Relaxed surfaces of ScOI (R-3m)

Miller indices refer to the conventional cell with roughly a = 3.7 Å, c = 30.7 Å. A slab's termination, or an adsorbate's site, needn't be the most stable one. Unless it was free, the lattice is the bulk crystal's, which may come from another functional.

A (10-17) slab (10 I, 10 O and 10 Sc atoms), relaxed in r2SCAN+rVV10:
30
Lattice="3.7032 0 0 -1.8516 12.7156 0 0 0 27.075" pbc="T T F"
I 1.852 1.584 7.516
I 0 8.166 7.451
O 0 5.089 7.809
Sc 1.852 5.938 8.208
Sc 0 3.395 8.795
O 1.852 4.27 9.471
O 1.852 6.816 10.136
I 1.852 10.055 10.222
Sc 0 7.766 10.654
Sc 1.852 5.056 11.35
I 0 2.563 11.562
O 0 6.043 11.882
O 0 8.594 12.643
I 0 11.925 12.845
Sc 1.852 9.597 13.206
Sc 0 6.893 13.869
I 1.852 4.565 14.23
O 1.852 7.896 14.432
O 1.852 10.447 15.193
I 0 1.212 15.513
Sc 0 11.435 15.725
Sc 1.852 8.725 16.421
I 0 6.436 16.853
O 0 9.675 16.939
O 0 12.22 17.604
Sc 0 0.38 18.28
Sc 0 10.552 18.867
O 1.852 11.402 19.266
I 1.852 2.19 19.559
I 1.852 8.324 19.624

A (10-11) slab (10 I, 10 O and 10 Sc atoms), relaxed in r2SCAN+rVV10 with the first 12 atoms held:
30
Lattice="3.7032 0 0 -1.8516 10.336 0 0 0 30.1564" pbc="T T F"
Sc 0 6.818 12.289
O 0 4.761 12.503
I 1.852 8.996 13.137
I 1.852 2.335 13.83
O 0 6.57 14.464
Sc 0 4.513 14.678
Sc 1.852 7.15 15.478
O 1.852 5.093 15.692
I 0 9.328 16.327
I 0 2.666 17.019
O 1.852 6.901 17.654
Sc 1.852 4.844 17.868
I 1.852 3.127 6.466
Sc 0 3.984 8.503
O 0 5.943 8.496
Sc 1.852 6.474 9.261
O 1.852 4.4 9.525
I 0 8.77 9.751
I 0 1.903 10.519
O 1.852 6.277 11.362
Sc 1.852 4.152 11.544
Sc 0 7.511 18.612
O 0 5.385 18.794
I 1.852 9.76 19.637
I 1.852 2.893 20.406
O 0 7.262 20.631
Sc 0 5.188 20.896
O 1.852 5.72 21.661
Sc 1.852 7.679 21.653
I 0 8.536 23.691

A (1 0 -1 10) slab (10 I, 10 O and 10 Sc atoms), relaxed in r2SCAN+rVV10 with the first 12 atoms held:
30
Lattice="3.7032 0 0 0 14.8313 0 0 0 26.3964" pbc="T T F"
Sc 1.852 10.579 11.52
I 0 2.802 11.896
O 0 11.677 11.921
I 0 8.368 12.277
O 0 14.324 12.253
Sc 1.852 0.591 12.653
Sc 0 12.891 13.743
I 1.852 5.114 14.119
O 1.852 13.989 14.144
O 1.852 1.805 14.476
I 1.852 10.68 14.5
Sc 0 2.902 14.876
I 0 12.964 7.173
O 0 9.984 8.06
Sc 1.852 10.905 8.297
I 1.852 6.449 8.489
Sc 0 8.501 9.34
I 1.852 0.478 9.619
O 1.852 9.465 9.825
O 1.852 12.096 10.037
Sc 0 13.138 10.431
Sc 1.852 0.344 15.965
O 0 1.386 16.359
O 0 4.017 16.571
I 0 13.003 16.777
Sc 1.852 4.981 17.056
I 0 7.033 17.908
Sc 0 2.577 18.099
O 1.852 3.498 18.337
I 1.852 0.518 19.224

A (0001) slab (4 I, 4 O and 4 Sc atoms), relaxed in r2SCAN+rVV10:
12
Lattice="3.7032 0 0 -1.8516 3.207 0 0 0 31.8781" pbc="T T F"
I 0 0 7.45
Sc 0 2.138 9.529
O 1.852 1.069 10.001
O 0 2.138 11.597
Sc 1.852 1.069 12.069
I 0 0 14.148
I 0 2.138 17.731
Sc 1.852 1.069 19.809
O 0 0 20.281
O 1.852 1.069 21.877
Sc 0 0 22.349
I 0 2.138 24.428

A (01-15) slab (10 I, 10 O and 10 Sc atoms), relaxed in r2SCAN+rVV10 with the first 18 atoms held:
30
Lattice="3.7032 0 0 1.8516 11.587 0 0 0 32.2166" pbc="T T F"
Sc 3.703 10.583 12.203
I 3.703 7.752 13.141
O 1.852 0.831 13.157
I 3.703 3.587 13.385
O 1.852 10.509 13.369
Sc 3.703 0.756 14.323
Sc 1.852 9.103 15.048
I 1.852 6.273 15.986
O 1.852 10.938 16.002
I 1.852 2.107 16.23
O 3.703 9.029 16.214
Sc 3.703 10.864 17.168
Sc 3.703 7.624 17.894
I 3.703 4.793 18.832
O 3.703 9.459 18.848
I 3.703 0.628 19.076
O 1.852 7.55 19.06
Sc 1.852 9.385 20.014
I 1.852 0.936 7.37
Sc 3.703 0.504 9.535
I 1.852 9.235 10.103
O 1.852 0.288 10.614
O 3.703 2.155 10.607
Sc 1.852 2.144 11.535
Sc 1.852 6.236 20.681
O 3.703 6.226 21.61
O 1.852 8.093 21.603
I 3.703 10.732 22.114
Sc 3.703 7.876 22.681
I 1.852 7.445 24.847

A (01-12) slab (10 I, 10 O and 10 Sc atoms), relaxed in r2SCAN+rVV10 with the first 18 atoms held:
30
Lattice="3.7032 0 0 0 10.5005 0 0 0 31.9629" pbc="T T F"
I 1.852 7.223 11.954
Sc 0 2.483 12.06
O 0 4.508 12.481
O 1.852 2.728 13.202
Sc 1.852 4.753 13.624
I 0 0.013 13.73
I 0 6.57 15.093
Sc 1.852 1.83 15.2
O 1.852 3.855 15.621
O 0 2.075 16.342
Sc 0 4.1 16.763
I 1.852 9.86 16.87
I 1.852 5.917 18.233
Sc 0 1.177 18.339
O 0 3.202 18.76
O 1.852 1.422 19.482
Sc 1.852 3.447 19.903
I 0 9.207 20.009
I 0 3.03 6.884
Sc 1.852 3.211 9.086
O 1.852 5.091 9.666
O 0 3.295 10.182
I 1.852 0.613 10.399
Sc 0 5.334 10.564
Sc 1.852 0.595 21.399
I 0 5.317 21.564
O 1.852 2.634 21.781
O 0 0.839 22.297
Sc 0 2.719 22.877
I 1.852 2.899 25.079

A (0 1 -1 11) slab (10 I, 10 O and 10 Sc atoms), relaxed in r2SCAN+rVV10 with the first 18 atoms held:
30
Lattice="3.7032 0 0 1.8516 15.6194 0 0 0 30.4964" pbc="T T F"
Sc 3.703 6.095 11.829
Sc 3.703 9.376 12.335
O 1.852 5.601 12.888
O 3.703 7.456 13.386
I 1.852 0.703 13.783
Sc 1.852 3.68 13.94
Sc 1.852 6.962 14.445
I 1.852 9.94 14.603
O 3.703 3.186 14.999
O 1.852 5.041 15.497
I 1.852 13.908 15.893
Sc 3.703 1.266 16.051
Sc 3.703 4.547 16.556
I 3.703 7.525 16.714
O 1.852 0.772 17.11
O 3.703 2.627 17.608
Sc 3.703 14.471 18.162
Sc 1.852 2.133 18.667
I 3.703 9.7 8.041
I 1.852 5.662 9.379
Sc 1.852 8.517 9.91
O 3.703 7.936 10.844
O 1.852 9.721 11.476
I 3.703 3.148 11.629
I 1.852 5.079 18.868
O 1.852 14.126 19.02
O 1.852 0.292 19.653
Sc 1.852 15.33 20.587
I 3.703 2.565 21.117
I 3.703 14.148 22.456

A (0001) slab (6 I, 6 O and 6 Sc atoms), relaxed in r2SCAN+rVV10 with the first 6 atoms held:
18
Lattice="3.7032 0 0 -1.8516 3.207 0 0 0 42.1587" pbc="T T F"
I 0 2.138 17.731
Sc 1.852 1.069 19.809
O 0 0 20.281
O 1.852 1.069 21.877
Sc 0 0 22.349
I 0 2.138 24.428
I 0 0 7.45
Sc 0 2.138 9.529
O 1.852 1.069 10.001
O 0 2.138 11.597
Sc 1.852 1.069 12.069
I 0 0 14.148
I 1.852 1.069 28.011
Sc 0 0 30.09
O 0 2.138 30.562
O 0 0 32.158
Sc 0 2.138 32.63
I 1.852 1.069 34.709
